Relaxed surfaces of In2V2O7 (Fd-3m)

Miller indices refer to the conventional cell with roughly a = 9.8 Å. A slab's termination, or an adsorbate's site, needn't be the most stable one. Unless it was free, the lattice is the bulk crystal's, which may come from another functional.

A (111) slab (8 In, 28 O and 8 V atoms, net moment 5.1 μB), relaxed in RPBE with the first 19 atoms held:
44
Lattice="7.1121 0 0 -3.5561 6.1593 0 0 0 24.7223" pbc="T T F"
O 0.358 2.26 10.769
O 3.198 2.26 10.769
O 1.778 4.719 10.769
V 1.778 1.027 11.202
In 5.334 1.027 11.202
V 0 4.106 11.202
V 3.556 4.106 11.202
O -1.778 3.493 11.635
O -3.198 5.952 11.635
O -0.358 5.952 11.635
O 1.778 1.44 13.087
O 0.358 3.899 13.087
O 3.198 3.899 13.087
O 5.334 1.027 13.38
In 0 0 14.106
In 3.556 0 14.106
In -1.778 3.08 14.106
V 1.778 3.08 14.106
O -1.778 5.133 14.831
O -1.778 3.472 7.38
O -3.217 5.963 7.38
O -0.34 5.963 7.38
O 1.778 3.08 7.669
V -1.778 5.133 7.971
In 0.062 2.089 8.445
In 3.494 2.089 8.445
In 1.778 5.061 8.445
O 5.334 1.027 9.017
O 1.778 0.633 9.391
O -0.341 4.303 9.391
O 3.897 4.303 9.391
O 0.16 2.145 15.261
O 3.396 2.145 15.261
O 1.778 4.948 15.261
V 0.032 2.071 17.063
V 3.524 2.071 17.063
V 1.778 5.096 17.063
O 4.025 0.271 17.335
O 6.643 0.271 17.335
O 5.334 2.538 17.335
O 1.778 1.571 17.534
O 0.471 3.834 17.534
O 3.085 3.834 17.534
In -1.778 5.133 17.929

A (111) slab (8 In, 28 O and 8 V atoms, net moment 5.3 μB), relaxed in RPBE with the first 22 atoms held:
44
Lattice="7.1121 0 0 -3.5561 6.1593 0 0 0 24.7223" pbc="T T F"
O -1.778 3.472 6.13
O -3.217 5.963 6.13
O -0.34 5.963 6.13
O 1.778 3.08 6.419
V -1.778 5.133 6.721
In 0.062 2.089 7.195
In 3.494 2.089 7.195
In 1.778 5.061 7.195
O 5.334 1.027 7.767
O 1.778 0.633 8.141
O -0.341 4.303 8.141
O 3.897 4.303 8.141
O 0.358 2.26 9.519
O 3.198 2.26 9.519
O 1.778 4.719 9.519
V 1.778 1.027 9.952
In 5.334 1.027 9.952
V 0 4.106 9.952
V 3.556 4.106 9.952
O -1.778 3.493 10.385
O -3.198 5.952 10.385
O -0.358 5.952 10.385
O 1.778 1.418 11.989
O 0.339 3.91 11.989
O 3.217 3.91 11.989
O 5.334 1.027 12.168
In -1.778 3.186 12.678
In -3.464 6.106 12.678
In -0.092 6.106 12.678
V 1.778 3.08 12.972
O -1.778 5.133 13.611
O 0.204 2.171 14.118
O 3.352 2.171 14.118
O 1.778 4.897 14.118
V 0.032 2.072 15.855
V 3.524 2.072 15.855
V 1.778 5.095 15.855
O 4.032 0.275 16.144
O 6.636 0.275 16.144
O 5.334 2.53 16.144
O 1.778 1.575 16.362
O 0.475 3.832 16.362
O 3.081 3.832 16.362
In -1.778 5.133 16.652

A (111) slab (8 In, 28 O and 8 V atoms, net moment 5.3 μB), relaxed in RPBE with the first 22 atoms held:
44
Lattice="7.1121 0 0 -3.5561 6.1593 0 0 0 24.7223" pbc="T T F"
In -1.778 5.133 5.543
O 1.778 1.571 5.939
O 0.471 3.834 5.939
O 3.085 3.834 5.939
O 4.025 0.271 6.137
O 6.643 0.271 6.137
O 5.334 2.538 6.137
V 0.032 2.071 6.409
V 3.524 2.071 6.409
V 1.778 5.096 6.409
O 0.16 2.145 8.211
O 3.396 2.145 8.211
O 1.778 4.948 8.211
O -1.778 5.133 8.641
In 0 0 9.367
In 3.556 0 9.367
In -1.778 3.08 9.367
V 1.778 3.08 9.367
O 5.334 1.027 10.093
O 1.778 1.44 10.385
O 0.358 3.899 10.385
O 3.198 3.899 10.385
O -1.778 3.52 11.766
O -3.175 5.939 11.766
O -0.381 5.939 11.766
V 1.778 0.94 12.333
In 5.334 1.027 12.29
V -0.075 4.149 12.333
V 3.631 4.149 12.333
O 0.263 2.205 12.717
O 3.293 2.205 12.717
O 1.778 4.829 12.717
O 1.778 0.598 14.101
O -0.371 4.32 14.101
O 3.927 4.32 14.101
O 5.334 1.027 14.523
In 0.054 2.085 15.024
In 3.502 2.085 15.024
In 1.778 5.07 15.024
V -1.778 5.133 15.561
O 1.778 3.08 15.774
O -1.778 3.474 16.133
O -3.215 5.962 16.133
O -0.342 5.962 16.133

A (111) slab with OH added as an adsorbate (1 H, 8 In, 29 O and 8 V atoms, net moment 6.1 μB), relaxed in RPBE with the first 22 atoms held:
46
Lattice="7.1121 0 0 -3.5561 6.1593 0 0 0 24.7223" pbc="T T F"
O -1.778 3.472 6.13
O -3.217 5.963 6.13
O -0.34 5.963 6.13
O 1.778 3.08 6.419
V -1.778 5.133 6.721
In 0.062 2.089 7.195
In 3.494 2.089 7.195
In 1.778 5.061 7.195
O 5.334 1.027 7.767
O 1.778 0.633 8.141
O -0.341 4.303 8.141
O 3.897 4.303 8.141
O 0.358 2.26 9.519
O 3.198 2.26 9.519
O 1.778 4.719 9.519
V 1.778 1.027 9.952
In 5.334 1.027 9.952
V 0 4.106 9.952
V 3.556 4.106 9.952
O -1.778 3.493 10.385
O -3.198 5.952 10.385
O -0.358 5.952 10.385
O 1.781 1.411 11.985
O 0.337 3.91 11.976
O 3.224 3.918 11.996
O 5.337 1.03 12.183
In -1.766 3.194 12.685
In -3.452 6.106 12.664
In -0.086 6.091 12.688
V 1.78 3.075 12.976
O -1.786 5.14 13.664
O 0.222 2.224 14.116
O 3.29 2.193 14.136
O 1.707 4.882 14.117
V -0.002 2.13 15.846
V 1.7 5.094 15.849
V 3.505 2.089 15.861
O 4.092 0.227 16.132
O 5.395 2.475 16.051
O 6.7 0.234 16.156
O 1.825 1.417 16.389
O 0.615 3.749 16.411
O 3.241 3.873 16.372
In -2.178 5.371 16.707
O -1.584 4.813 18.55
H -0.667 5.09 18.709

A (111) slab with O2H added as an adsorbate (1 H, 8 In, 30 O and 8 V atoms, net moment 4.1 μB), relaxed in RPBE with the first 22 atoms held:
47
Lattice="7.1121 0 0 -3.5561 6.1593 0 0 0 24.7223" pbc="T T F"
In -1.778 5.133 5.543
O 1.778 1.571 5.939
O 0.471 3.834 5.939
O 3.085 3.834 5.939
O 4.025 0.271 6.137
O 6.643 0.271 6.137
O 5.334 2.538 6.137
V 0.032 2.071 6.409
V 3.524 2.071 6.409
V 1.778 5.096 6.409
O 0.16 2.145 8.211
O 3.396 2.145 8.211
O 1.778 4.948 8.211
O -1.778 5.133 8.641
In 0 0 9.367
In 3.556 0 9.367
In -1.778 3.08 9.367
V 1.778 3.08 9.367
O 5.334 1.027 10.093
O 1.778 1.44 10.385
O 0.358 3.899 10.385
O 3.198 3.899 10.385
O -3.152 5.923 11.741
O -1.766 3.465 11.783
O -0.307 5.957 11.795
V 1.868 0.856 12.313
V 3.691 3.921 12.338
In 5.579 0.831 12.358
V 0.037 4.068 12.388
O 3.03 2.325 12.533
O 0.267 2.174 12.793
O 1.818 4.774 12.776
O 1.802 0.491 14.02
O 4.033 4.293 14.026
O -0.481 4.388 13.985
O 5.41 0.935 14.658
In 0.276 1.813 15.085
In 2.144 4.952 15.083
V -1.626 5.018 15.486
O 1.925 2.959 15.778
In 3.831 1.868 16.12
O -1.59 3.417 16.14
O -3.098 5.858 16.114
O -0.261 5.822 16.159
O 3.933 1.836 18.213
O 5.306 1.461 18.557
H 5.633 2.305 18.925

A (111) slab with O2H added as an adsorbate (1 H, 8 In, 30 O and 8 V atoms, net moment 6.1 μB), relaxed in RPBE with the first 22 atoms held:
47
Lattice="7.1121 0 0 -3.5561 6.1593 0 0 0 24.7223" pbc="T T F"
O -1.778 3.472 6.13
O -3.217 5.963 6.13
O -0.34 5.963 6.13
O 1.778 3.08 6.419
V -1.778 5.133 6.721
In 0.062 2.089 7.195
In 3.494 2.089 7.195
In 1.778 5.061 7.195
O 5.334 1.027 7.767
O 1.778 0.633 8.141
O -0.341 4.303 8.141
O 3.897 4.303 8.141
O 0.358 2.26 9.519
O 3.198 2.26 9.519
O 1.778 4.719 9.519
V 1.778 1.027 9.952
In 5.334 1.027 9.952
V 0 4.106 9.952
V 3.556 4.106 9.952
O -1.778 3.493 10.385
O -3.198 5.952 10.385
O -0.358 5.952 10.385
O 1.78 1.379 11.998
O 0.315 3.925 11.982
O 3.254 3.925 12.002
O 5.337 1.029 12.162
In -1.772 3.185 12.698
In -3.461 6.101 12.705
In -0.087 6.11 12.704
V 1.775 3.08 12.959
O -1.763 5.124 13.843
O 0.231 2.2 14.066
O 3.327 2.167 14.087
O 1.764 4.877 14.061
V 0.047 2.062 15.805
V 3.518 2.068 15.821
V 1.805 5.095 15.804
O 6.47 0.373 15.965
O 3.844 0.281 16.104
O 5.235 2.672 16.095
O 0.348 3.909 16.268
O 2.973 3.901 16.315
In -1.543 4.995 16.255
O 1.66 1.646 16.35
O -2.24 5.2 18.224
O -1.198 5.83 19.022
H 1.962 0.552 19.174

A (111) slab (8 In, 28 O and 8 V atoms, net moment 5.2 μB), relaxed in RPBE with the first 22 atoms held:
44
Lattice="7.1121 0 0 -3.5561 6.1593 0 0 0 24.7223" pbc="T T F"
In -1.778 5.133 5.543
O 1.778 1.571 5.939
O 0.471 3.834 5.939
O 3.085 3.834 5.939
O 4.025 0.271 6.137
O 6.643 0.271 6.137
O 5.334 2.538 6.137
V 0.032 2.071 6.409
V 3.524 2.071 6.409
V 1.778 5.096 6.409
O 0.16 2.145 8.211
O 3.396 2.145 8.211
O 1.778 4.948 8.211
O -1.778 5.133 8.641
In 0 0 9.367
In 3.556 0 9.367
In -1.778 3.08 9.367
V 1.778 3.08 9.367
O 5.334 1.027 10.093
O 1.778 1.44 10.385
O 0.358 3.899 10.385
O 3.198 3.899 10.385
O -0.468 5.914 11.767
O -3.191 5.99 11.761
O -1.754 3.411 11.883
In 5.667 1.079 12.301
V 3.661 4.12 12.267
V 0.031 4.244 12.274
V 1.864 1.046 12.402
O 3.019 2.36 12.567
O 1.798 4.939 12.662
O 0.349 2.282 12.847
O 1.822 0.417 14.016
O 3.896 4.213 14.095
O -0.212 4.501 14.245
O 5.311 1.151 14.527
In 1.947 5.117 14.909
In -0.08 2.478 15.11
In 3.695 2.316 15.431
V -1.737 5.359 15.545
O 1.808 3.154 15.844
O -3.278 5.965 16.067
O -1.72 3.57 16.216
O 3 0.156 16.313

A (111) slab (8 In, 28 O and 8 V atoms, net moment 5.2 μB), relaxed in RPBE with the first 22 atoms held:
44
Lattice="7.1121 0 0 -3.5561 6.1593 0 0 0 24.7223" pbc="T T F"
In -1.778 5.133 5.543
O 1.778 1.571 5.939
O 0.471 3.834 5.939
O 3.085 3.834 5.939
O 4.025 0.271 6.137
O 6.643 0.271 6.137
O 5.334 2.538 6.137
V 0.032 2.071 6.409
V 3.524 2.071 6.409
V 1.778 5.096 6.409
O 0.16 2.145 8.211
O 3.396 2.145 8.211
O 1.778 4.948 8.211
O -1.778 5.133 8.641
In 0 0 9.367
In 3.556 0 9.367
In -1.778 3.08 9.367
V 1.778 3.08 9.367
O 5.334 1.027 10.093
O 1.778 1.44 10.385
O 0.358 3.899 10.385
O 3.198 3.899 10.385
O -0.483 5.923 11.726
O -3.198 5.992 11.747
O -1.798 3.424 11.887
V -0.063 4.223 12.245
In 5.647 1.061 12.288
V 3.598 4.187 12.262
V 1.861 1.064 12.412
O 1.736 4.966 12.645
O 3.031 2.404 12.723
O 0.35 2.219 12.794
O 1.911 0.398 13.986
O -0.333 4.309 14.115
O 3.802 4.469 14.167
O 5.29 1.161 14.503
In 1.626 5.135 14.898
In 3.682 2.501 15.146
In -0.052 2.298 15.182
V -1.715 5.338 15.536
O 1.787 3.162 15.799
O 0.573 0.164 16.15
O -1.779 3.581 16.175
O -0.241 5.977 16.154
